Relaxed surfaces of BiLi2Cu4O8 (I4/mmm)

Miller indices refer to the conventional cell with roughly a = 6.7 Å, c = 9.2 Å. A slab's termination, or an adsorbate's site, needn't be the most stable one. Unless it was free, the lattice is the bulk crystal's, which may come from another functional.

A (101) slab (4 Bi, 16 Cu, 8 Li and 32 O atoms), relaxed in r2SCAN with the first 30 atoms held:
60
Lattice="6.5305 0 0 0 11.1523 0 0 0 23.578" pbc="T T F"
O 1.565 0.677 6.047
O 4.965 0.677 6.047
O 1.7 6.253 6.047
O 4.83 6.253 6.047
O 3.265 3.92 6.085
O 0 9.497 6.085
Li 0 1.738 6.589
Li 3.265 7.314 6.589
Bi 3.265 1.738 6.809
Cu 1.623 4.559 6.768
Cu 4.908 4.559 6.768
Bi 0 7.315 6.809
Cu 1.643 10.135 6.768
Cu 4.888 10.135 6.768
O 1.458 2.874 7.544
O 5.073 2.874 7.544
O 0 5.108 7.493
O 1.807 8.45 7.544
O 4.723 8.45 7.544
O 3.265 10.685 7.493
O 3.265 1.77 9.009
O 0 7.346 9.009
Cu 1.633 2.628 9.406
Cu 4.898 2.628 9.406
Li 0 5.416 9.406
Cu 1.633 8.204 9.406
Cu 4.898 8.204 9.406
Li 3.265 10.992 9.406
O 0 3.487 9.804
O 3.265 9.063 9.804
O 1.8 2.395 11.264
O 4.73 2.395 11.264
O 1.465 7.971 11.264
O 5.066 7.971 11.264
O 3.265 0.062 11.354
O 0 5.638 11.354
Li 3.265 3.448 12.036
Li 0 9.024 12.036
Cu 1.636 0.703 12.068
Cu 4.895 0.703 12.068
Bi 0 3.49 12.055
Cu 1.629 6.279 12.068
Cu 4.901 6.279 12.068
Bi 3.265 9.066 12.055
O 0 1.367 12.805
O 1.812 4.543 12.807
O 4.718 4.543 12.807
O 3.265 6.943 12.805
O 1.453 10.119 12.807
O 5.078 10.119 12.807
O 0 3.614 14.576
O 3.265 9.19 14.576
Li 0 1.503 14.7
Cu 1.684 4.47 14.685
Cu 4.847 4.47 14.685
Li 3.265 7.08 14.7
Cu 1.581 10.046 14.685
Cu 4.949 10.046 14.685
O 3.265 5.186 15.249
O 0 10.762 15.249

A (101) slab with O added as an adsorbate (4 Bi, 16 Cu, 8 Li and 33 O atoms, net moment 0.1 μB), relaxed in r2SCAN with the first 30 atoms held:
61
Lattice="6.5305 0 0 0 11.1523 0 0 0 23.578" pbc="T T F"
O 3.265 5.179 5.832
O 0 10.755 5.832
Li 0 1.484 6.423
Cu 1.686 4.457 6.397
Cu 4.845 4.457 6.397
Li 3.265 7.06 6.423
Cu 1.58 10.034 6.397
Cu 4.951 10.034 6.397
O 0 3.592 6.533
O 3.265 9.168 6.533
O 0 1.363 8.335
O 1.811 4.565 8.272
O 4.72 4.565 8.272
O 3.265 6.94 8.335
O 1.454 10.141 8.272
O 5.076 10.141 8.272
Cu 1.633 0.716 9.025
Cu 4.898 0.716 9.025
Bi 0 3.504 9.025
Li 3.265 3.504 9.025
Cu 1.633 6.292 9.025
Cu 4.898 6.292 9.025
Li 0 9.08 9.025
Bi 3.265 9.08 9.025
O 3.265 0.069 9.715
O 0 5.645 9.715
O 1.813 2.425 9.804
O 4.718 2.425 9.804
O 1.452 8.001 9.804
O 5.078 8.001 9.804
O 0 3.489 11.239
O 3.265 9.08 11.273
Li 0 5.411 11.626
Li 3.265 11.001 11.645
Cu 1.627 2.652 11.654
Cu 4.903 2.652 11.654
Cu 1.609 8.272 11.695
Cu 4.922 8.272 11.695
O 3.265 1.796 12.06
O 0 7.314 12.059
O 1.438 2.867 13.504
O 5.092 2.867 13.504
O 0 5.074 13.555
O 1.653 8.618 13.585
O 4.877 8.618 13.585
O 3.265 10.769 13.574
Cu 1.638 4.548 14.238
Cu 4.893 4.548 14.238
Bi 0 7.221 14.237
Bi 3.265 1.807 14.256
Li 3.265 7.425 14.444
Cu 1.672 10.294 14.383
Cu 4.859 10.294 14.383
Li 0 1.804 14.563
O 3.265 3.921 14.941
O 1.772 6.251 14.869
O 4.758 6.251 14.869
O 1.624 0.81 15.135
O 4.907 0.81 15.135
O 0 9.923 15.286
O 0 8.683 15.887

A (101) slab with O added as an adsorbate (4 Bi, 16 Cu, 8 Li and 33 O atoms, net moment 1.3 μB), relaxed in r2SCAN with the first 30 atoms held:
61
Lattice="6.5305 0 0 0 11.1523 0 0 0 23.578" pbc="T T F"
O 1.565 0.677 6.047
O 4.965 0.677 6.047
O 1.7 6.253 6.047
O 4.83 6.253 6.047
O 3.265 3.92 6.085
O 0 9.497 6.085
Li 0 1.738 6.589
Li 3.265 7.314 6.589
Bi 3.265 1.738 6.809
Cu 1.623 4.559 6.768
Cu 4.908 4.559 6.768
Bi 0 7.315 6.809
Cu 1.643 10.135 6.768
Cu 4.888 10.135 6.768
O 1.458 2.874 7.544
O 5.073 2.874 7.544
O 0 5.108 7.493
O 1.807 8.45 7.544
O 4.723 8.45 7.544
O 3.265 10.685 7.493
O 3.265 1.77 9.009
O 0 7.346 9.009
Cu 1.633 2.628 9.406
Cu 4.898 2.628 9.406
Li 0 5.416 9.406
Cu 1.633 8.204 9.406
Cu 4.898 8.204 9.406
Li 3.265 10.992 9.406
O 0 3.487 9.804
O 3.265 9.063 9.804
O 1.423 8.038 11.21
O 1.777 2.343 11.253
O 4.726 2.35 11.278
O 6.454 5.655 11.312
O 5.081 7.984 11.273
O 3.236 0.029 11.366
Cu 4.861 6.284 11.933
Cu 1.638 0.673 12.027
Li 3.211 3.434 11.968
Cu 4.875 0.653 12.094
Bi 6.485 3.471 12.058
Cu 1.502 6.338 12.087
Bi 3.211 9.039 12.113
Li 0.033 8.762 12.401
O 4.599 4.603 12.616
O 3.271 6.848 12.576
O 1.768 4.543 12.689
O 0.031 1.282 12.751
O 1.481 10.244 12.931
O 5.016 10.087 12.956
O 0.916 7.501 13.83
Li 0.169 0.011 14.11
O 6.374 3.751 14.32
O 3.233 8.761 14.436
Cu 4.697 4.53 14.495
Li 2.787 6.86 14.451
Cu 1.519 4.499 14.561
Cu 1.412 9.036 14.755
Cu 4.879 9.462 14.764
O 3.12 5.097 15.137
O 6.48 9.843 15.435

A (101) slab with O added as an adsorbate (4 Bi, 16 Cu, 8 Li and 33 O atoms, net moment 0.4 μB), relaxed in r2SCAN with the first 30 atoms held:
61
Lattice="6.5305 0 0 0 11.1523 0 0 0 23.578" pbc="T T F"
O 1.565 0.677 6.047
O 4.965 0.677 6.047
O 1.7 6.253 6.047
O 4.83 6.253 6.047
O 3.265 3.92 6.085
O 0 9.497 6.085
Li 0 1.738 6.589
Li 3.265 7.314 6.589
Bi 3.265 1.738 6.809
Cu 1.623 4.559 6.768
Cu 4.908 4.559 6.768
Bi 0 7.315 6.809
Cu 1.643 10.135 6.768
Cu 4.888 10.135 6.768
O 1.458 2.874 7.544
O 5.073 2.874 7.544
O 0 5.108 7.493
O 1.807 8.45 7.544
O 4.723 8.45 7.544
O 3.265 10.685 7.493
O 3.265 1.77 9.009
O 0 7.346 9.009
Cu 1.633 2.628 9.406
Cu 4.898 2.628 9.406
Li 0 5.416 9.406
Cu 1.633 8.204 9.406
Cu 4.898 8.204 9.406
Li 3.265 10.992 9.406
O 0 3.487 9.804
O 3.265 9.063 9.804
O 3.244 0.087 11.31
O 1.832 2.438 11.267
O 4.684 2.433 11.257
O 1.499 7.904 11.278
O 5.037 7.897 11.256
O 6.523 5.616 11.382
Cu 1.633 0.713 11.9
Li 6.509 8.977 11.947
Cu 4.858 0.708 11.98
Cu 4.896 6.24 12.036
Li 3.255 3.429 12.119
Bi 6.472 3.478 12.078
Cu 1.625 6.24 12.123
Bi 3.261 9.053 12.071
O 0.023 1.261 12.524
O 5.106 10.115 12.617
O 1.357 10.169 12.556
O 4.698 4.596 12.832
O 3.3 6.854 12.818
O 1.753 4.526 12.964
Li 3.472 5.399 14.071
O 6.469 3.141 14.345
O 3.164 9.518 14.284
O 4.377 1.298 14.385
Cu 1.451 10.143 14.443
Li 6.344 1.258 14.453
Cu 4.733 10.53 14.507
Cu 1.594 3.786 14.738
Cu 4.64 3.099 14.795
O 6.453 10.682 15.146
O 3.215 3.992 15.395

A (101) slab (4 Bi, 16 Cu, 8 Li and 32 O atoms), relaxed in r2SCAN with the first 30 atoms held:
60
Lattice="6.5305 0 0 0 11.1523 0 0 0 23.578" pbc="T T F"
O 3.265 5.179 5.832
O 0 10.755 5.832
Li 0 1.484 6.423
Cu 1.686 4.457 6.397
Cu 4.845 4.457 6.397
Li 3.265 7.06 6.423
Cu 1.58 10.034 6.397
Cu 4.951 10.034 6.397
O 0 3.592 6.533
O 3.265 9.168 6.533
O 0 1.363 8.335
O 1.811 4.565 8.272
O 4.72 4.565 8.272
O 3.265 6.94 8.335
O 1.454 10.141 8.272
O 5.076 10.141 8.272
Cu 1.633 0.716 9.025
Cu 4.898 0.716 9.025
Bi 0 3.504 9.025
Li 3.265 3.504 9.025
Cu 1.633 6.292 9.025
Cu 4.898 6.292 9.025
Li 0 9.08 9.025
Bi 3.265 9.08 9.025
O 3.265 0.069 9.715
O 0 5.645 9.715
O 1.813 2.425 9.804
O 4.718 2.425 9.804
O 1.452 8.001 9.804
O 5.078 8.001 9.804
O 0 3.5 11.248
O 3.265 9.077 11.249
Cu 1.63 2.663 11.672
Cu 4.9 2.663 11.672
Li 0 5.426 11.652
Cu 1.635 8.24 11.672
Cu 4.896 8.24 11.672
Li 3.265 11.001 11.651
O 3.265 1.781 12.079
O 0 7.356 12.079
O 1.457 2.909 13.532
O 5.074 2.909 13.532
O 1.808 8.488 13.531
O 4.722 8.488 13.531
O 0 5.132 13.579
O 3.265 10.712 13.58
Bi 3.265 1.77 14.266
Cu 1.622 4.591 14.306
Cu 4.909 4.591 14.306
Bi 0 7.347 14.265
Cu 1.644 10.168 14.307
Cu 4.886 10.168 14.307
Li 0 1.775 14.487
Li 3.265 7.346 14.49
O 1.567 0.71 15.028
O 4.964 0.71 15.028
O 3.265 3.956 14.987
O 1.7 6.284 15.023
O 4.83 6.284 15.023
O 0 9.531 14.988

A (101) slab with O2H added as an adsorbate (4 Bi, 16 Cu, 1 H, 8 Li and 34 O atoms, net moment 0.8 μB), relaxed in r2SCAN with the first 30 atoms held:
63
Lattice="6.5305 0 0 0 11.1523 0 0 0 23.578" pbc="T T F"
O 1.565 0.677 6.047
O 4.965 0.677 6.047
O 1.7 6.253 6.047
O 4.83 6.253 6.047
O 3.265 3.92 6.085
O 0 9.497 6.085
Li 0 1.738 6.589
Li 3.265 7.314 6.589
Bi 3.265 1.738 6.809
Cu 1.623 4.559 6.768
Cu 4.908 4.559 6.768
Bi 0 7.315 6.809
Cu 1.643 10.135 6.768
Cu 4.888 10.135 6.768
O 1.458 2.874 7.544
O 5.073 2.874 7.544
O 0 5.108 7.493
O 1.807 8.45 7.544
O 4.723 8.45 7.544
O 3.265 10.685 7.493
O 3.265 1.77 9.009
O 0 7.346 9.009
Cu 1.633 2.628 9.406
Cu 4.898 2.628 9.406
Li 0 5.416 9.406
Cu 1.633 8.204 9.406
Cu 4.898 8.204 9.406
Li 3.265 10.992 9.406
O 0 3.487 9.804
O 3.265 9.063 9.804
O 1.796 2.405 11.268
O 4.74 2.377 11.261
O 1.477 7.956 11.267
O 5.08 7.98 11.254
O 3.27 0.055 11.352
O 0.043 5.616 11.383
Li 3.26 3.431 12.05
Cu 4.913 6.283 12.046
Li 0.008 9.013 12.044
Cu 1.64 0.699 12.062
Cu 4.9 0.688 12.064
Bi 6.526 3.484 12.06
Cu 1.67 6.261 12.089
Bi 3.268 9.061 12.051
O 4.673 4.546 12.735
O 0.003 1.358 12.791
O 3.29 6.963 12.814
O 1.453 10.114 12.802
O 5.078 10.108 12.814
O 1.846 4.521 12.884
O 6.477 3.639 14.386
Cu 4.823 4.587 14.609
O 3.253 9.199 14.579
Li 6.528 1.453 14.666
Cu 1.509 4.628 14.692
Li 3.208 7.131 14.729
Cu 1.572 10.043 14.681
Cu 4.937 10.039 14.69
O 3.201 5.246 15.183
O 6.521 10.758 15.245
O 0.872 5.301 16.308
O 5.962 5.387 16.348
H 5.751 4.812 17.097

A (101) slab with O2H added as an adsorbate (4 Bi, 16 Cu, 1 H, 8 Li and 34 O atoms, net moment 0.7 μB), relaxed in r2SCAN with the first 30 atoms held:
63
Lattice="6.5305 0 0 0 11.1523 0 0 0 23.578" pbc="T T F"
O 1.565 0.677 6.047
O 4.965 0.677 6.047
O 1.7 6.253 6.047
O 4.83 6.253 6.047
O 3.265 3.92 6.085
O 0 9.497 6.085
Li 0 1.738 6.589
Li 3.265 7.314 6.589
Bi 3.265 1.738 6.809
Cu 1.623 4.559 6.768
Cu 4.908 4.559 6.768
Bi 0 7.315 6.809
Cu 1.643 10.135 6.768
Cu 4.888 10.135 6.768
O 1.458 2.874 7.544
O 5.073 2.874 7.544
O 0 5.108 7.493
O 1.807 8.45 7.544
O 4.723 8.45 7.544
O 3.265 10.685 7.493
O 3.265 1.77 9.009
O 0 7.346 9.009
Cu 1.633 2.628 9.406
Cu 4.898 2.628 9.406
Li 0 5.416 9.406
Cu 1.633 8.204 9.406
Cu 4.898 8.204 9.406
Li 3.265 10.992 9.406
O 0 3.487 9.804
O 3.265 9.063 9.804
O 3.274 0.063 11.343
O 1.805 2.408 11.272
O 4.727 2.387 11.269
O 1.476 7.948 11.269
O 5.073 7.968 11.263
O 0.023 5.633 11.364
Cu 1.643 0.695 12.043
Cu 4.898 0.689 12.041
Cu 4.912 6.274 12.044
Li 0.009 9.017 12.03
Bi 3.268 9.058 12.037
Li 3.246 3.477 12.058
Bi 6.529 3.479 12.072
Cu 1.64 6.26 12.085
O 0.003 1.317 12.75
O 4.707 4.567 12.773
O 3.281 6.925 12.794
O 1.461 10.112 12.784
O 5.078 10.114 12.788
O 1.785 4.557 12.901
O 6.438 3.452 14.452
O 3.266 9.174 14.547
Li 6.499 1.431 14.657
Cu 4.872 4.407 14.673
Li 3.287 7.192 14.653
Cu 1.579 10.022 14.666
Cu 4.952 10.02 14.669
Cu 1.546 4.42 14.785
O -0.001 10.723 15.235
O 3.302 5.286 15.303
H 3.179 5.175 16.273
O 1.155 4.271 16.682
O 2.035 4.722 17.507

A (101) slab with O2H added as an adsorbate (4 Bi, 16 Cu, 1 H, 8 Li and 34 O atoms, net moment 2.1 μB), relaxed in r2SCAN with the first 30 atoms held:
63
Lattice="6.5305 0 0 0 11.1523 0 0 0 23.578" pbc="T T F"
O 1.565 0.677 6.047
O 4.965 0.677 6.047
O 1.7 6.253 6.047
O 4.83 6.253 6.047
O 3.265 3.92 6.085
O 0 9.497 6.085
Li 0 1.738 6.589
Li 3.265 7.314 6.589
Bi 3.265 1.738 6.809
Cu 1.623 4.559 6.768
Cu 4.908 4.559 6.768
Bi 0 7.315 6.809
Cu 1.643 10.135 6.768
Cu 4.888 10.135 6.768
O 1.458 2.874 7.544
O 5.073 2.874 7.544
O 0 5.108 7.493
O 1.807 8.45 7.544
O 4.723 8.45 7.544
O 3.265 10.685 7.493
O 3.265 1.77 9.009
O 0 7.346 9.009
Cu 1.633 2.628 9.406
Cu 4.898 2.628 9.406
Li 0 5.416 9.406
Cu 1.633 8.204 9.406
Cu 4.898 8.204 9.406
Li 3.265 10.992 9.406
O 0 3.487 9.804
O 3.265 9.063 9.804
O 4.749 2.347 11.25
O 1.81 2.38 11.258
O 0.044 5.66 11.326
O 1.447 7.99 11.291
O 5.115 8.055 11.303
O 3.298 0.021 11.362
Cu 1.668 0.681 12.046
Li 3.285 3.437 11.966
Cu 1.65 6.276 11.98
Cu 4.94 6.291 11.971
Cu 4.889 0.682 12.078
Bi 0.016 3.468 12.053
Bi 3.276 9.045 12.072
Li 0.013 9.079 12.119
O 3.282 6.837 12.619
O 0.01 1.303 12.732
O 1.871 4.574 12.675
O 4.706 4.552 12.66
O 1.499 10.172 12.922
O 5.046 10.206 13.042
Li 6.406 0.147 14.163
O 0.017 3.703 14.321
O 3.225 8.768 14.355
Cu 1.689 4.462 14.548
Cu 4.87 4.457 14.541
Li 3.49 6.832 14.618
Cu 5.009 9.214 14.732
Cu 1.584 9.47 14.708
O 3.275 5.016 15.168
O 0.018 9.935 15.4
O 6.41 6.947 15.603
O 5.097 7.517 15.562
H 0.184 7.245 16.472
